Relaxed surfaces of Sc3ZnN (Pm-3m)

Miller indices refer to the conventional cell with roughly a = 4.4 Å. A slab's termination, or an adsorbate's site, needn't be the most stable one. Unless it was free, the lattice is the bulk crystal's, which may come from another functional.

A (100) slab (2 N, 6 Sc and 2 Zn atoms), relaxed in RPBE with the first 5 atoms held:
10
Lattice="4.4461 0 0 0 4.4461 0 0 0 21.5691" pbc="T T F"
Sc 2.223 2.223 6.274
Zn 0 0 6.55
Sc 2.223 0 8.423
Sc 0 2.223 8.423
N 2.223 2.223 8.423
Zn 0 0 10.644
Sc 2.223 2.223 10.638
N 2.223 2.223 12.813
Sc 2.223 0 12.853
Sc 0 2.223 12.853

A (100) slab with H added as an adsorbate (1 H, 4 N, 12 Sc and 4 Zn atoms), relaxed in RPBE with the first 10 atoms held:
21
Lattice="4.4461 4.4461 0 -4.4461 4.4461 0 0 0 21.5691" pbc="T T F"
Sc -2.223 2.223 6.274
Sc 2.223 2.223 6.274
Zn 0 0 6.55
Zn 0 4.446 6.55
N -2.223 2.223 8.423
Sc 0 2.223 8.423
N 2.223 2.223 8.423
Sc -2.223 4.446 8.423
Sc 2.223 4.446 8.423
Sc 0 6.669 8.423
Zn 0 0.001 10.597
Sc -2.224 2.226 10.639
Sc 2.224 2.226 10.639
Zn 0 4.45 10.666
N -2.223 2.228 12.842
Sc 0 2.208 12.832
N 2.223 2.228 12.842
Sc -2.185 4.452 12.834
Sc 2.185 4.452 12.834
Sc 0 6.695 12.836
H 0 0.008 13.639

A (100) slab with OH added as an adsorbate (1 H, 4 N, 1 O, 12 Sc and 4 Zn atoms), relaxed in RPBE with the first 10 atoms held:
22
Lattice="4.4461 4.4461 0 -4.4461 4.4461 0 0 0 21.5691" pbc="T T F"
Sc -2.223 2.223 6.274
Sc 2.223 2.223 6.274
Zn 0 0 6.55
Zn 0 4.446 6.55
N -2.223 2.223 8.423
Sc 0 2.223 8.423
N 2.223 2.223 8.423
Sc -2.223 4.446 8.423
Sc 2.223 4.446 8.423
Sc 0 6.669 8.423
Zn 0 0.004 10.582
Sc -2.225 2.227 10.645
Sc 2.225 2.227 10.645
Zn 0 4.449 10.667
N -2.224 2.228 12.831
N 2.224 2.228 12.83
Sc 0 2.195 12.867
Sc -2.204 4.452 12.864
Sc 2.205 4.452 12.864
Sc 0 6.711 12.875
O 0.001 0.006 13.863
H 0.002 0.016 14.843

A (221) slab (16 N, 48 Sc and 16 Zn atoms), relaxed in r2SCAN with the first 26 atoms held:
80
Lattice="9.809 0 0 -3.9236 11.7708 0 0 0 26.5979" pbc="T T F"
Sc 4.905 0 11.837
N -0.981 2.943 11.837
Sc 3.924 2.943 11.837
Sc 2.943 5.885 11.837
N -2.943 8.828 11.837
Sc 1.962 8.828 11.837
Zn 1.962 0.654 12.568
Sc 0.981 3.597 12.568
Zn 0 6.539 12.568
Sc -0.981 9.482 12.568
Sc 8.828 1.308 13.299
N 2.943 4.251 13.299
Sc 7.847 4.251 13.299
Sc 6.866 7.193 13.299
N 0.981 10.136 13.299
Sc 5.885 10.136 13.299
Zn 5.885 1.962 14.03
Sc 4.905 4.905 14.03
Zn 3.924 7.847 14.03
Sc 2.943 10.79 14.03
Sc 2.943 2.616 14.761
Sc 1.962 5.558 14.761
N 6.866 5.558 14.761
Sc 0.981 8.501 14.761
Sc 0 11.444 14.761
N 4.905 11.444 14.761
N 3.11 10.891 7.791
Sc 0.135 4.433 7.911
Sc -1.818 10.301 7.93
Sc 4.948 11.487 8.022
Sc 6.977 5.635 8.172
Zn 7.674 2.8 8.437
Zn 5.788 8.493 8.431
Sc 5.854 0.347 8.773
Sc 2.927 9.205 8.787
N 1.096 0.113 8.874
Sc 4.845 3.294 8.911
N -0.913 6.027 8.877
Sc 3.844 6.234 8.878
Sc 0.918 6.888 9.645
Sc 2.87 1.003 9.652
Zn 2.064 3.993 9.797
Zn 0.094 9.879 9.83
Sc 0.003 1.774 10.171
Sc -1.928 7.682 10.208
N 4.865 1.677 10.366
N 2.921 7.497 10.365
Sc -3.103 10.585 10.529
Sc -1.078 4.7 10.558
Sc 6.851 2.258 11.097
Zn 5.854 5.242 11.058
Sc 4.881 8.168 11.097
Zn 3.905 11.127 11.16
Zn 0.008 3.29 15.441
Sc 1.003 0.339 15.497
Sc -0.948 6.193 15.504
Zn -1.942 9.179 15.536
Sc 5.891 7.029 16.04
Sc 7.902 1.169 16.071
N 2.971 0.975 16.232
N 0.991 6.921 16.233
Sc 6.778 4.03 16.43
Sc 4.783 9.921 16.382
Zn 3.829 4.592 16.775
Zn 1.813 10.442 16.796
Sc 4.953 1.683 16.944
Sc 2.976 7.587 16.956
N 6.901 2.031 17.733
N 4.961 7.998 17.714
Sc 0.03 8.227 17.688
Sc -0.937 11.178 17.712
Sc 1.944 2.336 17.808
Sc 0.998 5.265 17.83
Zn 0.079 0.052 18.167
Zn -1.932 6.143 18.159
Sc 6.725 8.833 18.432
Sc 8.769 2.939 18.577
Sc 7.04 0.161 18.669
Sc 5.087 6.091 18.686
N 0.786 3.573 18.808

A (210) slab (12 N, 36 Sc and 12 Zn atoms), relaxed in r2SCAN:
60
Lattice="8.7735 0 0 0 9.809 0 0 0 26.6708" pbc="T T F"
Sc 2.047 4.968 7.757
Zn 0.028 9.684 7.781
Sc 8.652 2.838 8.328
N 2.228 3.095 8.442
Sc 2.476 7.976 8.506
N 6.566 2.872 8.611
Sc 4.496 3.249 8.581
Sc 6.429 7.625 8.58
Sc 2.293 1.07 9.326
Sc 6.445 0.966 9.407
Zn 0.077 5.951 9.495
Zn 4.263 5.961 9.499
Sc 8.772 8.788 10.209
Sc 6.794 4.091 10.3
N 6.534 8.766 10.377
N 2.222 8.872 10.384
Sc 2.015 3.86 10.493
Sc 4.383 8.852 10.693
Zn 4.367 1.97 11.34
Zn 8.756 1.97 11.333
Sc 2.134 6.897 11.415
Sc 6.641 6.899 11.508
Sc 4.399 4.843 12.18
Sc 1.989 0.094 12.295
Sc 6.787 9.791 12.34
N 2.196 4.91 12.394
N 6.593 4.904 12.369
Sc 0.009 4.955 12.586
Sc 6.603 2.905 13.216
Zn 0.018 7.865 13.303
Zn 4.405 7.83 13.368
Sc 2.217 2.981 13.455
Sc 4.396 0.931 14.085
N 2.206 0.981 14.302
N 6.583 0.975 14.277
Sc 2.4 5.904 14.33
Sc 6.376 5.792 14.376
Sc 0.012 1.042 14.49
Sc 2.254 8.795 15.163
Zn 4.369 3.916 15.337
Zn 8.754 3.915 15.331
Sc 6.521 8.797 15.256
Sc 8.769 6.842 15.978
Sc 6.402 2.025 16.178
N 6.608 6.823 16.286
N 2.148 6.928 16.294
Sc 2.407 1.795 16.371
Sc 4.385 6.906 16.462
Zn 4.463 9.744 17.176
Zn 8.649 9.733 17.171
Sc 6.68 4.815 17.345
Sc 2.059 4.919 17.264
Sc 0.11 2.637 18.09
N 2.179 3.014 18.06
Sc 2.042 8.069 18.091
N 6.615 2.79 18.229
Sc 6.862 7.718 18.165
Sc 4.265 3.048 18.343
Sc 6.433 0.918 18.914
Zn 4.415 6.01 18.89

A (221) slab (16 N, 48 Sc and 16 Zn atoms), relaxed in r2SCAN with the first 26 atoms held:
80
Lattice="6.2038 0 0 0 18.6113 0 0 0 26.5979" pbc="T T F"
N 3.102 0 11.837
Sc 1.551 4.653 11.837
Sc 4.653 4.653 11.837
N 0 9.306 11.837
Sc 1.551 13.958 11.837
Sc 4.653 13.958 11.837
Zn 0 2.068 12.568
Sc 3.102 2.068 12.568
Sc 0 11.374 12.568
Zn 3.102 11.374 12.568
N 3.102 4.136 13.299
Sc 1.551 8.789 13.299
Sc 4.653 8.789 13.299
N 0 13.442 13.299
Sc 1.551 18.094 13.299
Sc 4.653 18.094 13.299
Zn 0 6.204 14.03
Sc 3.102 6.204 14.03
Sc 0 15.509 14.03
Zn 3.102 15.509 14.03
Sc 1.551 3.619 14.761
Sc 4.653 3.619 14.761
N 3.102 8.272 14.761
Sc 1.551 12.925 14.761
Sc 4.653 12.925 14.761
N 0 17.577 14.761
N 6.155 15.71 7.798
Sc 2.03 1.554 7.917
Sc 5.16 10.811 7.919
Sc 6.16 17.646 8.012
Sc 3.086 8.382 8.172
Zn 6.066 8.136 8.412
Zn 2.968 17.526 8.46
Sc 4.635 14.946 8.775
Sc 1.466 14.992 8.827
N 0.227 1.092 8.88
Sc 1.486 5.638 8.87
Sc 4.64 5.645 8.88
N 3.303 10.321 8.873
Sc 6.161 3.059 9.645
Sc 3.059 12.339 9.66
Zn 3.071 3.258 9.799
Zn 6.159 12.477 9.825
Sc 4.526 0.587 10.185
Sc 1.404 9.877 10.192
N 6.186 5.164 10.373
N 3.083 14.415 10.371
Sc 1.393 0.42 10.528
Sc 4.495 9.751 10.56
Sc 0.005 7.217 11.112
Zn 3.079 7.207 11.061
Sc 3.119 16.51 11.082
Zn 6.197 16.528 11.164
Zn 3.095 1.049 15.434
Sc 0.017 1.068 15.516
Sc 3.107 10.36 15.486
Zn 6.181 10.37 15.537
Sc 1.394 7.826 16.038
Sc 4.495 17.158 16.069
N 6.185 3.163 16.227
N 3.084 12.413 16.225
Sc 4.506 7.7 16.406
Sc 1.424 16.99 16.413
Zn 3.057 5.1 16.773
Zn 6.173 14.319 16.799
Sc 6.161 5.239 16.938
Sc 3.059 14.518 16.953
N 0.201 7.257 17.725
Sc 1.538 11.932 17.718
Sc 4.588 11.939 17.728
N 3.329 16.486 17.718
Sc 1.533 2.631 17.822
Sc 4.568 2.586 17.771
Zn 6.07 0.051 18.138
Zn 2.964 9.441 18.186
Sc 6.188 9.195 18.426
Sc 3.059 18.542 18.585
Sc 2.058 6.767 18.679
Sc 5.131 16.023 18.68
N 3.053 1.868 18.8

A (211) slab (6 N, 18 Sc and 6 Zn atoms), relaxed in r2SCAN with the first 12 atoms held:
30
Lattice="6.2038 0 0 0 7.598 0 0 0 25.6452" pbc="T T F"
Sc 1.551 2.533 11.032
Sc 4.653 2.533 11.032
N 0 1.266 11.927
Zn 0 5.065 11.927
Sc 3.102 5.065 11.927
Sc 1.551 0 12.823
Sc 4.653 0 12.823
Sc 0 2.533 13.718
Zn 3.102 2.533 13.718
N 3.102 6.332 13.718
Sc 1.551 5.065 14.613
Sc 4.653 5.065 14.613
Sc 5.468 0.177 7.412
Sc 2.978 2.243 8.462
N 6.166 6.315 8.477
Zn 6.184 2.541 8.594
Sc 1.554 5.088 9.086
Sc 4.687 5.01 9.163
N 3.088 3.758 10.036
Sc 0.061 7.526 10.216
Zn 3.174 7.527 10.226
Zn 0.072 0.071 15.42
Sc 3.163 0.072 15.429
N 6.19 3.841 15.609
Sc 1.586 2.588 16.482
Sc 4.656 2.51 16.559
Zn 3.082 5.057 17.052
N 3.064 1.283 17.168
Sc 6.08 5.355 17.183
Sc 2.366 7.421 18.234

A (311) slab (8 N, 24 Sc and 8 Zn atoms), relaxed in r2SCAN with the first 15 atoms held:
40
Lattice="6.2038 0 0 3.1019 10.2878 0 0 0 24.8199" pbc="T T F"
Sc 1.551 1.403 10.757
Sc 4.653 1.403 10.757
Zn 3.102 6.547 10.757
Sc 6.204 6.547 10.757
N 0 0 11.418
Sc 3.102 3.741 12.079
Zn 6.204 3.741 12.079
Sc 4.653 8.885 12.079
Sc 7.755 8.885 12.079
N 6.204 7.482 12.741
Zn 3.102 0.935 13.402
Sc 6.204 0.935 13.402
Sc 4.653 6.079 13.402
Sc 7.755 6.079 13.402
N 3.102 4.676 14.063
N 3.102 8.211 7.729
Sc 3.102 1.686 8.218
Sc 4.646 7.088 8.151
Sc 7.761 7.088 8.151
Zn 6.204 2.021 8.494
N 6.204 5.662 8.82
Sc 3.102 9.52 9.215
Sc 1.541 4.246 9.369
Sc 4.663 4.246 9.369
Zn 6.204 9.348 9.575
N 3.102 2.812 10.043
Sc 1.551 3.227 14.64
Sc 4.653 3.227 14.64
Sc 6.204 8.494 14.638
Zn 3.102 8.4 14.738
N 6.204 1.852 15.436
Zn 6.204 5.656 15.929
Sc 1.56 0.447 16.138
Sc 4.644 0.447 16.138
Sc 3.102 5.381 16.137
N 6.204 9.211 16.663
Zn 3.102 2.663 16.958
Sc 6.204 3.082 17.207
Sc 4.688 7.833 17.166
Sc 7.72 7.833 17.166

A (311) slab (16 N, 48 Sc and 16 Zn atoms), relaxed in r2SCAN with the first 38 atoms held:
80
Lattice="10.7452 0 0 -3.5817 11.8793 0 0 0 25.4812" pbc="T T F"
Sc 0.895 1.89 10.757
Sc 6.268 1.89 10.757
Sc 0 4.86 10.757
Zn 5.373 4.86 10.757
Sc -0.895 7.83 10.757
Sc 4.477 7.83 10.757
Sc -1.791 10.799 10.757
Zn 3.582 10.799 10.757
N 0 0 11.418
N -1.791 5.94 11.418
Zn 3.582 1.08 12.079
Sc 8.954 1.08 12.079
Sc 2.686 4.05 12.079
Sc 8.059 4.05 12.079
Zn 1.791 7.02 12.079
Sc 7.163 7.02 12.079
Sc 0.895 9.989 12.079
Sc 6.268 9.989 12.079
N 7.163 2.16 12.741
N 5.373 8.1 12.741
Sc 0.895 0.27 13.402
Sc 6.268 0.27 13.402
Zn 0 3.24 13.402
Sc 5.373 3.24 13.402
Sc -0.895 6.21 13.402
Sc 4.477 6.21 13.402
Zn -1.791 9.179 13.402
Sc 3.582 9.179 13.402
N 3.582 4.32 14.063
N 1.791 10.259 14.063
Sc 2.686 2.43 14.725
Sc 8.059 2.43 14.725
Sc 1.791 5.4 14.725
Zn 7.163 5.4 14.725
Sc 0.895 8.37 14.725
Sc 6.268 8.37 14.725
Sc 0 11.339 14.725
Zn 5.373 11.339 14.725
N 5.185 11.28 7.729
Sc 7.264 0.579 8.129
Sc 4.586 9.469 8.133
Sc 0.662 3.43 8.218
Sc 6.33 3.507 8.241
Sc 5.413 6.503 8.247
Sc -1.061 9.409 8.215
Zn 1.942 0.576 8.49
Zn 0.11 6.524 8.499
N 5.45 1.709 8.798
N 3.686 7.526 8.796
Sc 6.438 11.663 9.222
Sc 3.597 2.7 9.353
Sc 2.687 5.678 9.352
Sc 8.203 5.713 9.35
Sc 1.838 8.64 9.375
Sc 0.938 11.641 9.382
Zn 8.903 2.739 9.539
Zn 7.156 8.582 9.533
N 1.791 3.776 10.027
N 0.018 9.728 10.037
N 1.773 0.531 15.444
N 0 6.483 15.454
Zn 5.38 1.678 15.948
Zn 3.633 7.521 15.942
Sc -0.047 1.62 16.106
Sc 4.333 4.547 16.131
Sc -0.896 4.581 16.129
Sc -1.806 7.56 16.129
Sc -2.729 10.498 16.099
Sc 2.517 10.475 16.259
N 8.851 2.733 16.685
N 7.086 8.551 16.683
Zn 1.68 3.735 16.982
Zn -0.151 9.684 16.991
Sc 7.124 3.757 17.234
Sc 6.206 6.752 17.241
Sc 7.95 0.79 17.349
Sc 2.852 0.85 17.266
Sc 1.129 6.829 17.263
Sc 5.272 9.681 17.352
N 3.769 10.858 17.753
